Relaxed structures: AgInSe2O8

In AgInSe2O8, every Se atom was replaced by S or Te. Each began in the structure of AgInSe2O8, and the atoms and the lattice relaxed within its symmetry.

AgInSe2O8 (C2/m), relaxed in mBEEF (VASP):
{"group": "C2/m", "cell": {"a": 8.628, "b": 5.623, "c": 7.723, "beta": 91.97}, "sites": [["Ag", "2a", 0, 0, 0], ["In", "2c", 0, 0, 0.5], ["O", "4i", 0.2411, 0.5, 0.9066], ["O", "4i", 0.2418, 0, 0.4512], ["O", "8j", 0.0348, 0.2613, 0.7056], ["Se", "4i", 0.1493, 0.5, 0.7205]]}

AgInS2O8 (C2/m), relaxed in HSE06 (our DFT code):
{"group": "C2/m", "cell": {"a": 8.403, "b": 5.334, "c": 7.776, "beta": 93.81}, "sites": [["Ag", "2a", 0, 0, 0], ["In", "2c", 0, 0, 0.5], ["O", "4i", 0.2408, 0, 0.4332], ["O", "4i", 0.2441, 0.5, 0.8796], ["O", "8j", 0.0525, 0.2746, 0.6983], ["S", "4i", 0.157, 0.5, 0.7137]]}

AgInS2O8 (C2/m), relaxed in r2SCAN (our DFT code):
{"group": "C2/m", "cell": {"a": 8.227, "b": 5.336, "c": 7.41, "beta": 90.09}, "sites": [["Ag", "2a", 0, 0, 0], ["In", "2c", 0, 0, 0.5], ["O", "4i", 0.2257, 0.5, 0.106], ["O", "4i", 0.2481, 0.5, 0.4376], ["O", "8j", 0.0338, 0.2734, 0.2891], ["S", "4i", 0.1412, 0.5, 0.2763]]}

AgInS2O8 (C2/m), relaxed in mBEEF (VASP):
{"group": "C2/m", "cell": {"a": 8.396, "b": 5.337, "c": 7.758, "beta": 93.76}, "sites": [["Ag", "2a", 0, 0, 0], ["In", "2c", 0, 0, 0.5], ["O", "4i", 0.2407, 0, 0.4298], ["O", "4i", 0.242, 0.5, 0.881], ["O", "8j", 0.0527, 0.2761, 0.6989], ["S", "4i", 0.1565, 0.5, 0.7154]]}

AgInTe2O8 (C2/m), relaxed in PBEsol (GPAW):
{"group": "C2/m", "cell": {"a": 8.912, "b": 5.909, "c": 7.281, "beta": 92.56}, "sites": [["Ag", "2a", 0, 0, 0], ["In", "2c", 0, 0, 0.5], ["O", "4i", 0.2365, 0, 0.474], ["O", "4i", 0.2436, 0, 0.0514], ["O", "8j", 0.026, 0.2499, 0.7179], ["Te", "4i", 0.1512, 0.5, 0.7308]]}

AgInTe2O8 (C2/m), relaxed in mBEEF (VASP):
{"group": "C2/m", "cell": {"a": 9.052, "b": 5.92, "c": 7.767, "beta": 93.75}, "sites": [["Ag", "2a", 0, 0, 0], ["In", "2c", 0, 0, 0.5], ["O", "4i", 0.231, 0, 0.4646], ["O", "4i", 0.2422, 0, 0.0711], ["O", "8j", 0.034, 0.2523, 0.7028], ["Te", "4i", 0.1561, 0.5, 0.7216]]}

AgInTe2O8 (C2/m), held on the lattice of AgInSe2O8, relaxed in HSE06 (our DFT code):
{"group": "C2/m", "cell": {"a": 8.635, "b": 5.601, "c": 7.751, "beta": 92.74}, "sites": [["Ag", "2a", 0, 0, 0], ["In", "2c", 0, 0, 0.5], ["O", "4i", 0.2415, 0, 0.4619], ["O", "4i", 0.2423, 0.5, 0.9407], ["O", "8j", 0.0198, 0.2448, 0.7103], ["Te", "4i", 0.1486, 0.5, 0.7309]]}

AgInTe2O8 (C2/m), held on the lattice of AgInSe2O8, relaxed in PBEsol (GPAW):
{"group": "C2/m", "cell": {"a": 8.496, "b": 5.621, "c": 7.384, "beta": 90.97}, "sites": [["Ag", "2a", 0, 0, 0], ["In", "2c", 0, 0, 0.5], ["O", "4i", 0.2405, 0.5, 0.9574], ["O", "4i", 0.2486, 0, 0.4716], ["O", "8j", 0.0087, 0.2424, 0.7234], ["Te", "4i", 0.1417, 0.5, 0.7396]]}

AgInTe2O8 (C2/m), held on the lattice of AgInSe2O8, relaxed in r2SCAN (our DFT code):
{"group": "C2/m", "cell": {"a": 8.429, "b": 5.608, "c": 7.414, "beta": 90.72}, "sites": [["Ag", "2a", 0, 0, 0], ["In", "2c", 0, 0, 0.5], ["O", "4i", 0.2208, 0.5, 0.0363], ["O", "4i", 0.2499, 0.5, 0.4648], ["O", "8j", 0.0025, 0.2426, 0.2783], ["Te", "4i", 0.1338, 0.5, 0.2557]]}

AgInTe2O8 (C2/m), held on the lattice of AgInSe2O8, relaxed in mBEEF (VASP):
{"group": "C2/m", "cell": {"a": 8.628, "b": 5.623, "c": 7.723, "beta": 91.97}, "sites": [["Ag", "2a", 0, 0, 0], ["In", "2c", 0, 0, 0.5], ["O", "4i", 0.2426, 0.5, 0.9426], ["O", "4i", 0.2434, 0, 0.4644], ["O", "8j", 0.0166, 0.2443, 0.7129], ["Te", "4i", 0.1465, 0.5, 0.7326]]}
